Relaxed structures from a DFT study of O at the Σ5 (001) twist grain boundary in fcc Cu

They can include metastable forms and reference structures, such as a clean host or a free molecule. Learned potentials proposed many of the starting structures, and made any amorphous part.

A periodic cell (Cu150O), relaxed in r2SCAN with the first 20 atoms held:
151
Lattice="5.6536 5.6536 0 -5.6536 5.6536 0 -2.8221 -0.5261 27.4167" pbc="T T T"
Cu 0.778 2.521 0.184
Cu -0.217 4.824 0.183
Cu -3.695 6.005 0.18
Cu 1.959 6.004 0.18
Cu -1.391 6.999 0.187
Cu 4.263 6.999 0.187
Cu 0.778 8.175 0.184
Cu -0.217 10.479 0.183
Cu -1.39 2.632 25.441
Cu -3.695 3.625 25.447
Cu -5.87 4.803 25.442
Cu -0.216 4.804 25.442
Cu -4.876 7.107 25.445
Cu 0.778 7.106 25.445
Cu -1.39 8.286 25.441
Cu -3.695 9.279 25.447
Cu -2.543 0.307 25.665
Cu -2.543 5.96 25.665
Cu -5.37 3.142 27.379
Cu 0.284 3.142 27.379
Cu -0.869 3.115 1.916
Cu -4.21 4.225 1.914
Cu 1.443 4.226 1.913
Cu -1.984 5.342 1.915
Cu 3.67 5.341 1.914
Cu -3.095 7.651 1.916
Cu 2.558 7.651 1.917
Cu -0.868 8.768 1.917
Cu 0.289 0.842 1.978
Cu 0.289 6.497 1.979
Cu -1.41 1.406 3.715
Cu 0.859 2.545 3.713
Cu -2.534 3.667 3.724
Cu 3.119 3.667 3.723
Cu -0.273 4.79 3.713
Cu -3.657 5.928 3.714
Cu 1.997 5.926 3.713
Cu -1.41 7.06 3.714
Cu 0.86 8.198 3.715
Cu -0.273 10.443 3.712
Cu 0.297 0.836 5.493
Cu -0.831 3.099 5.502
Cu -4.225 4.234 5.503
Cu 1.428 4.231 5.502
Cu -1.961 5.359 5.502
Cu 3.692 5.359 5.5
Cu 0.298 6.489 5.491
Cu -3.095 7.623 5.502
Cu 2.558 7.622 5.5
Cu -0.832 8.752 5.501
Cu -1.393 1.396 7.282
Cu 0.867 2.53 7.284
Cu -2.522 3.661 7.28
Cu -0.259 4.793 7.294
Cu -3.655 5.926 7.286
Cu 1.998 5.924 7.282
Cu -1.391 7.051 7.281
Cu 0.867 8.185 7.282
Cu -2.522 9.316 7.284
Cu -0.262 10.446 7.288
Cu -0.829 3.08 9.069
Cu -4.206 4.225 9.068
Cu 1.439 4.226 9.07
Cu -1.949 5.353 9.071
Cu 3.695 5.362 9.07
Cu -5.352 6.488 9.071
Cu 0.312 6.496 9.076
Cu -3.082 7.614 9.062
Cu 2.566 7.618 9.063
Cu -0.815 8.739 9.072
Cu -5.909 4.783 10.823
Cu -0.253 4.776 10.822
Cu -3.63 5.926 10.845
Cu -2.519 9.298 10.821
Cu -1.424 1.409 10.881
Cu 0.886 2.507 10.859
Cu -2.517 3.637 10.872
Cu 2.013 5.938 10.874
Cu -1.389 7.065 10.877
Cu 0.921 8.186 10.883
Cu -0.77 3.089 12.637
Cu -4.174 4.347 12.638
Cu 1.361 4.275 12.613
Cu -1.892 5.273 12.633
Cu 3.724 5.378 12.618
Cu -5.424 6.453 12.619
Cu 0.275 6.45 12.616
Cu -3.162 7.423 12.749
Cu -0.607 8.766 12.658
Cu -3.107 2.001 12.863
O -2.482 9.192 13.409
Cu -0.332 4.843 14.595
Cu -5.868 4.883 14.628
Cu -1.456 2.541 14.822
Cu -3.648 3.647 14.822
Cu -2.66 5.941 14.792
Cu 3.038 6.046 14.839
Cu 0.826 7.148 14.803
Cu -4.83 7.167 14.805
Cu 1.903 3.736 14.94
Cu -1.447 8.144 14.863
Cu -0.859 0.861 16.562
Cu -3.136 2.017 16.63
Cu 0.226 3.168 16.582
Cu -1.993 4.28 16.565
Cu -4.283 5.39 16.568
Cu 1.357 5.425 16.584
Cu -0.879 6.505 16.55
Cu -3.147 7.647 16.613
Cu 0.248 8.816 16.558
Cu -1.974 9.948 16.574
Cu -1.428 2.576 18.365
Cu -3.701 3.711 18.364
Cu 1.954 3.712 18.353
Cu -5.955 4.835 18.371
Cu -0.313 4.843 18.372
Cu -2.569 5.959 18.361
Cu 3.09 5.964 18.364
Cu -4.837 7.096 18.363
Cu 0.812 7.104 18.364
Cu -1.433 8.227 18.353
Cu -0.866 0.877 20.145
Cu -3.128 2.008 20.137
Cu 0.268 3.139 20.148
Cu -1.997 4.266 20.145
Cu -4.258 5.4 20.145
Cu 1.396 5.399 20.138
Cu -0.87 6.534 20.144
Cu -3.129 7.662 20.131
Cu -1.996 9.919 20.138
Cu -5.39 3.139 20.152
Cu -2.558 0.308 21.912
Cu -1.432 2.569 21.924
Cu -3.679 3.701 21.925
Cu -5.95 4.839 21.926
Cu -0.294 4.839 21.922
Cu -2.557 5.963 21.914
Cu -4.816 7.087 21.923
Cu 0.836 7.085 21.922
Cu -1.435 8.224 21.925
Cu -3.678 9.354 21.922
Cu -3.107 1.977 23.715
Cu -5.377 3.131 23.654
Cu 0.278 3.133 23.654
Cu -1.995 4.288 23.716
Cu -4.221 5.404 23.717
Cu 1.432 5.403 23.716
Cu -6.533 6.515 23.716
Cu -0.879 6.515 23.716
Cu -3.107 7.63 23.717
Cu -1.996 9.942 23.718

A periodic cell (Cu150O), relaxed in r2SCAN with the first 20 atoms held:
151
Lattice="5.6536 5.6536 0 -5.6536 5.6536 0 -2.8221 -0.5261 27.4167" pbc="T T T"
Cu 0.778 2.521 0.184
Cu -0.217 4.824 0.183
Cu -3.695 6.005 0.18
Cu 1.959 6.004 0.18
Cu -1.391 6.999 0.187
Cu 4.263 6.999 0.187
Cu 0.778 8.175 0.184
Cu -0.217 10.479 0.183
Cu -1.39 2.632 25.441
Cu -3.695 3.625 25.447
Cu -5.87 4.803 25.442
Cu -0.216 4.804 25.442
Cu -4.876 7.107 25.445
Cu 0.778 7.106 25.445
Cu -1.39 8.286 25.441
Cu -3.695 9.279 25.447
Cu -2.543 0.307 25.665
Cu -2.543 5.96 25.665
Cu -5.37 3.142 27.379
Cu 0.284 3.142 27.379
Cu -0.871 3.113 1.916
Cu -4.212 4.223 1.913
Cu 1.441 4.223 1.914
Cu -1.985 5.338 1.914
Cu 3.667 5.34 1.914
Cu -3.098 7.65 1.917
Cu 2.556 7.649 1.917
Cu -0.871 8.766 1.916
Cu 0.287 0.84 1.978
Cu 0.287 6.494 1.978
Cu -1.415 1.402 3.713
Cu 0.853 2.54 3.713
Cu -2.539 3.663 3.724
Cu 3.115 3.663 3.724
Cu -0.277 4.785 3.714
Cu -3.661 5.923 3.713
Cu 1.992 5.923 3.716
Cu -1.415 7.055 3.713
Cu 0.854 8.195 3.713
Cu -0.277 10.439 3.712
Cu 0.291 0.829 5.49
Cu -0.84 3.091 5.503
Cu -4.232 4.226 5.503
Cu 1.422 4.224 5.5
Cu -1.969 5.352 5.502
Cu 3.687 5.353 5.501
Cu 0.29 6.485 5.491
Cu -3.102 7.615 5.5
Cu 2.551 7.616 5.502
Cu -0.837 8.746 5.502
Cu -1.399 1.387 7.28
Cu 0.859 2.52 7.281
Cu -2.531 3.652 7.287
Cu -0.269 4.785 7.288
Cu -3.667 5.915 7.285
Cu 1.987 5.914 7.278
Cu -1.402 7.044 7.278
Cu 0.86 8.177 7.286
Cu -2.53 9.308 7.281
Cu -0.269 10.439 7.294
Cu -0.829 3.072 9.066
Cu -4.22 4.214 9.077
Cu 1.433 4.213 9.067
Cu -1.968 5.35 9.065
Cu 3.68 5.344 9.069
Cu -5.36 6.479 9.078
Cu 0.297 6.483 9.068
Cu -3.097 7.61 9.058
Cu 2.566 7.597 9.059
Cu -0.836 8.729 9.068
Cu -2.507 3.619 10.849
Cu -5.937 4.767 10.822
Cu -0.262 4.778 10.805
Cu -1.429 1.379 10.888
Cu 0.883 2.507 10.874
Cu -3.637 5.939 10.86
Cu 2.001 5.919 10.873
Cu -1.418 7.055 10.873
Cu 0.891 8.14 10.853
Cu -2.542 9.285 10.867
Cu -4.195 4.162 12.498
Cu -0.783 3.087 12.634
Cu 1.365 4.264 12.615
Cu -1.886 5.299 12.599
Cu -5.441 6.47 12.577
Cu 0.263 6.46 12.618
Cu -0.764 8.739 12.631
Cu 3.659 5.251 12.652
Cu -3.084 1.931 12.844
Cu -3.046 7.705 12.81
O -4.382 5.44 14.024
Cu -0.268 4.82 14.575
Cu -6.15 4.768 14.692
Cu -1.467 2.547 14.826
Cu -3.638 3.636 14.826
Cu 2.083 3.756 14.797
Cu -2.542 6.001 14.82
Cu 3.011 6.038 14.81
Cu 0.824 7.159 14.8
Cu -4.808 7.319 14.777
Cu -1.466 8.16 14.822
Cu -0.852 0.884 16.561
Cu -3.141 2.024 16.616
Cu 0.268 3.194 16.552
Cu -1.977 4.289 16.563
Cu -4.274 5.409 16.614
Cu 1.373 5.412 16.563
Cu -0.854 6.507 16.555
Cu -3.136 7.674 16.613
Cu 0.246 8.814 16.577
Cu -1.991 9.951 16.592
Cu -2.563 0.327 18.36
Cu -1.419 2.588 18.355
Cu -3.691 3.714 18.362
Cu 1.963 3.722 18.364
Cu -5.954 4.845 18.371
Cu -0.295 4.841 18.369
Cu -2.554 5.971 18.359
Cu -4.832 7.115 18.36
Cu 0.818 7.101 18.363
Cu -1.427 8.231 18.361
Cu -0.862 0.886 20.144
Cu -3.123 2.015 20.132
Cu -1.99 4.273 20.142
Cu -4.252 5.406 20.142
Cu 1.401 5.406 20.146
Cu -0.863 6.536 20.144
Cu -3.125 7.666 20.136
Cu -1.989 9.929 20.138
Cu -5.384 3.144 20.152
Cu 0.273 3.144 20.152
Cu -2.553 0.313 21.913
Cu -1.43 2.574 21.924
Cu -3.675 3.705 21.923
Cu -5.945 4.843 21.924
Cu -0.291 4.843 21.924
Cu -2.554 5.966 21.915
Cu -4.813 7.089 21.924
Cu 0.842 7.09 21.923
Cu -1.43 8.228 21.922
Cu -3.674 9.359 21.923
Cu -3.104 1.979 23.715
Cu -5.374 3.135 23.654
Cu 0.28 3.135 23.653
Cu -1.994 4.29 23.717
Cu -4.219 5.405 23.718
Cu 1.435 5.405 23.718
Cu -6.531 6.517 23.716
Cu -0.877 6.518 23.714
Cu -3.104 7.632 23.716
Cu -1.994 9.944 23.716

A periodic cell (Cu150O), relaxed in r2SCAN with the first 20 atoms held:
151
Lattice="5.6536 5.6536 0 -5.6536 5.6536 0 -2.8221 -0.5261 27.4167" pbc="T T T"
Cu 0.778 2.521 0.184
Cu -0.217 4.824 0.183
Cu -3.695 6.005 0.18
Cu 1.959 6.004 0.18
Cu -1.391 6.999 0.187
Cu 4.263 6.999 0.187
Cu 0.778 8.175 0.184
Cu -0.217 10.479 0.183
Cu -1.39 2.632 25.441
Cu -3.695 3.625 25.447
Cu -5.87 4.803 25.442
Cu -0.216 4.804 25.442
Cu -4.876 7.107 25.445
Cu 0.778 7.106 25.445
Cu -1.39 8.286 25.441
Cu -3.695 9.279 25.447
Cu -2.543 0.307 25.665
Cu -2.543 5.96 25.665
Cu -5.37 3.142 27.379
Cu 0.284 3.142 27.379
Cu -0.878 3.112 1.916
Cu -4.22 4.223 1.914
Cu 1.433 4.224 1.915
Cu -1.994 5.338 1.914
Cu 3.66 5.338 1.914
Cu -3.106 7.65 1.916
Cu 2.548 7.649 1.917
Cu -0.878 8.766 1.915
Cu 0.279 0.84 1.978
Cu 0.28 6.493 1.978
Cu -1.43 1.4 3.713
Cu 0.839 2.539 3.714
Cu -2.554 3.662 3.724
Cu 3.099 3.661 3.723
Cu -0.293 4.785 3.711
Cu -3.676 5.922 3.713
Cu 1.978 5.921 3.715
Cu -1.431 7.054 3.712
Cu 0.839 8.194 3.713
Cu -0.293 10.438 3.713
Cu 0.268 0.829 5.492
Cu -0.86 3.089 5.501
Cu -4.255 4.223 5.502
Cu 1.398 4.223 5.503
Cu -1.99 5.352 5.5
Cu 3.664 5.351 5.502
Cu 0.267 6.483 5.488
Cu -3.125 7.614 5.501
Cu 2.529 7.614 5.5
Cu -0.862 8.744 5.501
Cu -1.431 1.386 7.278
Cu 0.83 2.518 7.287
Cu -2.561 3.651 7.283
Cu -0.302 4.783 7.288
Cu -3.695 5.912 7.281
Cu 1.956 5.916 7.281
Cu -1.43 7.04 7.281
Cu 0.828 8.174 7.28
Cu -2.562 9.306 7.285
Cu -0.299 10.435 7.292
Cu -0.869 3.07 9.068
Cu -4.253 4.207 9.074
Cu 1.392 4.218 9.07
Cu -2.009 5.334 9.07
Cu 3.639 5.349 9.068
Cu -5.395 6.467 9.071
Cu 0.266 6.479 9.071
Cu -3.134 7.601 9.061
Cu 2.523 7.608 9.062
Cu -0.869 8.733 9.068
Cu 0.831 2.495 10.844
Cu -5.975 4.77 10.819
Cu -0.317 4.775 10.824
Cu -1.453 7.039 10.821
Cu -1.459 1.382 10.872
Cu -2.565 3.599 10.883
Cu -3.684 5.906 10.876
Cu 1.965 5.945 10.881
Cu 0.842 8.161 10.871
Cu -2.588 9.288 10.858
Cu -0.745 3.036 12.642
Cu -4.303 4.243 12.611
Cu 1.354 4.291 12.616
Cu 3.643 5.29 12.638
Cu -5.474 6.408 12.629
Cu 0.279 6.452 12.618
Cu -0.824 8.812 12.608
Cu -1.987 5.121 12.666
Cu -3.33 7.684 12.749
Cu -3.098 1.977 12.862
O -1.563 7.004 13.413
Cu -0.219 4.748 14.629
Cu -5.916 4.865 14.594
Cu -1.465 2.537 14.825
Cu -3.613 3.714 14.803
Cu 2.066 3.713 14.805
Cu 3.091 5.994 14.82
Cu -4.826 7.201 14.785
Cu 0.942 7.153 14.838
Cu -2.62 5.986 14.861
Cu -1.366 8.285 14.938
Cu -4.258 5.419 16.548
Cu -0.827 0.88 16.563
Cu -3.09 2.023 16.63
Cu 0.283 3.167 16.567
Cu -1.947 4.293 16.56
Cu 1.409 5.398 16.56
Cu -0.811 6.513 16.574
Cu -3.114 7.685 16.611
Cu 0.32 8.834 16.585
Cu -1.936 9.964 16.581
Cu -2.53 0.316 18.362
Cu -1.395 2.588 18.364
Cu -3.659 3.726 18.365
Cu 1.989 3.72 18.361
Cu -0.271 4.842 18.37
Cu -5.915 4.854 18.372
Cu -2.536 5.974 18.351
Cu -4.803 7.109 18.362
Cu 0.857 7.104 18.365
Cu -1.393 8.239 18.352
Cu -0.841 0.887 20.146
Cu -3.1 2.014 20.136
Cu -5.36 3.145 20.148
Cu -1.967 4.278 20.142
Cu -4.229 5.409 20.143
Cu 1.423 5.405 20.143
Cu -0.842 6.54 20.138
Cu -3.1 7.668 20.13
Cu -1.965 9.927 20.136
Cu 0.294 3.145 20.154
Cu -2.539 0.312 21.912
Cu -1.415 2.576 21.925
Cu -3.66 3.706 21.921
Cu -5.93 4.844 21.922
Cu -0.276 4.845 21.925
Cu -2.538 5.969 21.915
Cu -4.797 7.09 21.924
Cu 0.855 7.091 21.922
Cu -1.416 8.228 21.922
Cu -3.658 9.358 21.922
Cu -3.097 1.98 23.714
Cu -5.366 3.135 23.653
Cu 0.288 3.136 23.654
Cu -1.986 4.292 23.718
Cu -4.212 5.405 23.718
Cu 1.443 5.405 23.718
Cu -6.523 6.518 23.714
Cu -0.869 6.518 23.715
Cu -3.097 7.633 23.717
Cu -1.985 9.944 23.717

A periodic cell (Cu150O), relaxed in r2SCAN with the first 20 atoms held:
151
Lattice="5.6536 5.6536 0 -5.6536 5.6536 0 -2.8221 -0.5261 27.4167" pbc="T T T"
Cu 0.778 2.521 0.184
Cu -0.217 4.824 0.183
Cu -3.695 6.005 0.18
Cu 1.959 6.004 0.18
Cu -1.391 6.999 0.187
Cu 4.263 6.999 0.187
Cu 0.778 8.175 0.184
Cu -0.217 10.479 0.183
Cu -1.39 2.632 25.441
Cu -3.695 3.625 25.447
Cu -5.87 4.803 25.442
Cu -0.216 4.804 25.442
Cu -4.876 7.107 25.445
Cu 0.778 7.106 25.445
Cu -1.39 8.286 25.441
Cu -3.695 9.279 25.447
Cu -2.543 0.307 25.665
Cu -2.543 5.96 25.665
Cu -5.37 3.142 27.379
Cu 0.284 3.142 27.379
Cu -0.881 3.122 1.916
Cu -4.223 4.233 1.915
Cu 1.431 4.233 1.915
Cu -1.995 5.349 1.915
Cu 3.657 5.349 1.914
Cu -3.107 7.66 1.915
Cu 2.545 7.66 1.915
Cu -0.881 8.776 1.915
Cu 0.276 0.851 1.978
Cu 0.276 6.503 1.978
Cu -1.436 1.421 3.713
Cu 0.834 2.559 3.713
Cu -2.558 3.683 3.723
Cu 3.095 3.683 3.725
Cu -0.297 4.804 3.714
Cu -3.681 5.944 3.713
Cu 1.973 5.943 3.714
Cu -1.435 7.076 3.713
Cu 0.833 8.214 3.714
Cu -0.298 10.459 3.712
Cu 0.261 0.859 5.49
Cu -0.869 3.12 5.502
Cu -4.261 4.255 5.5
Cu 1.392 4.255 5.502
Cu -1.998 5.383 5.502
Cu 3.656 5.381 5.502
Cu 0.26 6.513 5.491
Cu -3.132 7.644 5.501
Cu 2.522 7.644 5.499
Cu -0.869 8.775 5.503
Cu -1.441 1.426 7.282
Cu 0.819 2.56 7.281
Cu -2.57 3.691 7.283
Cu -0.311 4.822 7.293
Cu -3.705 5.953 7.281
Cu 1.948 5.954 7.278
Cu -1.439 7.082 7.282
Cu 0.821 8.217 7.28
Cu -2.571 9.344 7.288
Cu -0.308 10.478 7.289
Cu -0.885 3.119 9.075
Cu -4.269 4.255 9.07
Cu 1.374 4.262 9.07
Cu -2.014 5.392 9.068
Cu 3.631 5.391 9.068
Cu -5.413 6.531 9.073
Cu 0.255 6.536 9.069
Cu -3.144 7.655 9.06
Cu 2.514 7.651 9.063
Cu -0.875 8.781 9.07
Cu -5.975 4.834 10.823
Cu -0.325 4.842 10.818
Cu -3.708 5.973 10.821
Cu -2.599 9.345 10.843
Cu -1.497 1.432 10.885
Cu 0.816 2.551 10.876
Cu -2.588 3.68 10.871
Cu 1.94 5.979 10.872
Cu -1.46 7.11 10.86
Cu 0.85 8.21 10.881
Cu -0.849 3.167 12.612
Cu -4.301 4.245 12.617
Cu 1.31 4.342 12.625
Cu -1.937 5.341 12.613
Cu 3.591 5.267 12.645
Cu 0.196 6.53 12.637
Cu -0.803 8.821 12.618
Cu -5.628 6.505 12.661
Cu -3.065 7.856 12.749
Cu -3.121 1.971 12.863
O -3.746 6.088 13.407
Cu -6.01 4.758 14.629
Cu -0.238 4.797 14.591
Cu -1.395 2.499 14.805
Cu -3.605 3.599 14.84
Cu 2.096 3.708 14.785
Cu 3.084 6.003 14.823
Cu 0.886 7.106 14.818
Cu -1.395 8.131 14.81
Cu -2.469 5.908 14.939
Cu -4.776 7.154 14.854
Cu 0.314 3.142 16.546
Cu -0.813 0.831 16.559
Cu -3.086 1.976 16.629
Cu -1.924 4.221 16.584
Cu -4.248 5.351 16.572
Cu 1.426 5.367 16.561
Cu -0.793 6.478 16.58
Cu -3.078 7.651 16.61
Cu 0.292 8.785 16.562
Cu -1.939 9.909 16.568
Cu -2.522 5.934 18.35
Cu -2.52 0.282 18.362
Cu -1.379 2.545 18.363
Cu -3.658 3.682 18.364
Cu 2.001 3.687 18.361
Cu -5.917 4.811 18.371
Cu -0.251 4.802 18.371
Cu -4.788 7.076 18.353
Cu 0.862 7.072 18.364
Cu -1.384 8.205 18.361
Cu -0.829 0.857 20.142
Cu -3.094 1.986 20.135
Cu -1.96 4.247 20.137
Cu -4.222 5.38 20.137
Cu 1.434 5.38 20.145
Cu -0.833 6.509 20.137
Cu -3.094 7.639 20.13
Cu -1.961 9.9 20.144
Cu -5.354 3.119 20.153
Cu 0.303 3.116 20.152
Cu -2.532 0.295 21.914
Cu -1.409 2.555 21.921
Cu -3.654 3.687 21.922
Cu -5.923 4.826 21.925
Cu -0.271 4.825 21.921
Cu -2.534 5.948 21.912
Cu -4.792 7.071 21.924
Cu 0.86 7.072 21.922
Cu -1.411 8.207 21.922
Cu -3.655 9.339 21.923
Cu -3.094 1.97 23.716
Cu -5.363 3.124 23.654
Cu 0.289 3.125 23.654
Cu -1.982 4.281 23.715
Cu -4.207 5.395 23.719
Cu 1.445 5.397 23.717
Cu -6.52 6.509 23.715
Cu -0.867 6.507 23.713
Cu -3.094 7.622 23.717
Cu -1.983 9.934 23.714

A periodic cell (Cu150O), relaxed in r2SCAN with the first 20 atoms held:
151
Lattice="5.6536 5.6536 0 -5.6536 5.6536 0 -2.8221 -0.5261 27.4167" pbc="T T T"
Cu 0.778 2.521 0.184
Cu -0.217 4.824 0.183
Cu -3.695 6.005 0.18
Cu 1.959 6.004 0.18
Cu -1.391 6.999 0.187
Cu 4.263 6.999 0.187
Cu 0.778 8.175 0.184
Cu -0.217 10.479 0.183
Cu -1.39 2.632 25.441
Cu -3.695 3.625 25.447
Cu -5.87 4.803 25.442
Cu -0.216 4.804 25.442
Cu -4.876 7.107 25.445
Cu 0.778 7.106 25.445
Cu -1.39 8.286 25.441
Cu -3.695 9.279 25.447
Cu -2.543 0.307 25.665
Cu -2.543 5.96 25.665
Cu -5.37 3.142 27.379
Cu 0.284 3.142 27.379
Cu -0.881 3.114 1.917
Cu -4.223 4.226 1.914
Cu 1.43 4.226 1.915
Cu -1.996 5.341 1.913
Cu 3.657 5.34 1.913
Cu -3.109 7.652 1.916
Cu 2.546 7.651 1.917
Cu -0.882 8.768 1.915
Cu 0.277 0.843 1.979
Cu 0.276 6.495 1.978
Cu -1.436 1.403 3.714
Cu 0.833 2.544 3.715
Cu -2.559 3.667 3.723
Cu 3.095 3.666 3.723
Cu -0.299 4.79 3.715
Cu -3.681 5.927 3.714
Cu 1.973 5.927 3.714
Cu -1.436 7.059 3.713
Cu 0.833 8.198 3.712
Cu -0.298 10.442 3.712
Cu 0.261 0.835 5.49
Cu -0.871 3.096 5.5
Cu -4.263 4.23 5.5
Cu 1.393 4.231 5.502
Cu -1.999 5.358 5.503
Cu 3.656 5.355 5.503
Cu 0.26 6.491 5.491
Cu -3.132 7.621 5.502
Cu 2.521 7.621 5.499
Cu -0.869 8.75 5.502
Cu -1.441 1.394 7.279
Cu 0.816 2.53 7.278
Cu -2.574 3.66 7.283
Cu -0.31 4.791 7.287
Cu -3.707 5.921 7.279
Cu 1.95 5.923 7.278
Cu -1.441 7.05 7.284
Cu 0.818 8.185 7.285
Cu -2.57 9.311 7.288
Cu -0.309 10.444 7.293
Cu -0.885 3.086 9.066
Cu -4.272 4.226 9.077
Cu 1.385 4.221 9.067
Cu -2.024 5.349 9.065
Cu 3.634 5.355 9.068
Cu -5.406 6.493 9.069
Cu 0.253 6.487 9.065
Cu -3.152 7.606 9.058
Cu 2.513 7.616 9.059
Cu -0.882 8.737 9.078
Cu -5.986 4.803 10.823
Cu -0.322 4.781 10.804
Cu -1.481 7.024 10.849
Cu -1.467 1.409 10.868
Cu 0.821 2.518 10.87
Cu -2.591 3.637 10.875
Cu -3.719 5.948 10.886
Cu 1.956 5.935 10.875
Cu 0.843 8.155 10.86
Cu -2.612 9.281 10.854
Cu -0.936 8.711 12.496
Cu -0.833 3.155 12.615
Cu -4.286 4.308 12.575
Cu 1.359 4.255 12.616
Cu -2.016 5.303 12.636
Cu 3.638 5.28 12.635
Cu 0.198 6.404 12.6
Cu -5.501 6.513 12.649
Cu -3.049 1.916 12.811
Cu -3.17 7.609 12.844
O 0.342 8.916 14.019
Cu -0.285 4.801 14.577
Cu -5.994 5.027 14.69
Cu -1.354 2.457 14.8
Cu -3.441 3.694 14.781
Cu 2.053 3.714 14.801
Cu -2.556 6.007 14.825
Cu 3.056 6.003 14.821
Cu 0.894 7.078 14.819
Cu -4.725 7.18 14.807
Cu -1.469 8.182 14.829
Cu -0.807 0.875 16.591
Cu -3.087 2.022 16.612
Cu 0.307 3.165 16.563
Cu -1.911 4.273 16.553
Cu -4.222 5.391 16.56
Cu 1.398 5.395 16.554
Cu -0.818 6.517 16.564
Cu -3.084 7.678 16.615
Cu 0.302 8.812 16.615
Cu -1.946 9.945 16.578
Cu -2.53 0.313 18.358
Cu -1.381 2.578 18.363
Cu -3.646 3.716 18.36
Cu 1.992 3.72 18.364
Cu -5.913 4.839 18.37
Cu -0.265 4.837 18.37
Cu -2.52 5.959 18.355
Cu -4.78 7.102 18.361
Cu 0.862 7.095 18.362
Cu -1.391 8.23 18.363
Cu -0.831 0.878 20.138
Cu -3.095 2.01 20.135
Cu -1.961 4.268 20.143
Cu -4.222 5.4 20.143
Cu 1.427 5.403 20.143
Cu -0.835 6.534 20.144
Cu -3.093 7.662 20.132
Cu -1.962 9.923 20.141
Cu -5.354 3.139 20.154
Cu 0.301 3.139 20.156
Cu -2.534 0.31 21.911
Cu -1.411 2.569 21.923
Cu -3.655 3.701 21.925
Cu -5.925 4.84 21.924
Cu -0.271 4.84 21.925
Cu -2.534 5.964 21.913
Cu -4.794 7.086 21.923
Cu 0.86 7.087 21.925
Cu -1.411 8.225 21.924
Cu -3.655 9.354 21.923
Cu -3.095 1.976 23.717
Cu -5.364 3.133 23.654
Cu 0.29 3.133 23.654
Cu -1.983 4.288 23.715
Cu -4.209 5.404 23.718
Cu 1.445 5.403 23.717
Cu -6.521 6.515 23.713
Cu -0.868 6.516 23.715
Cu -3.096 7.631 23.716
Cu -1.984 9.943 23.717
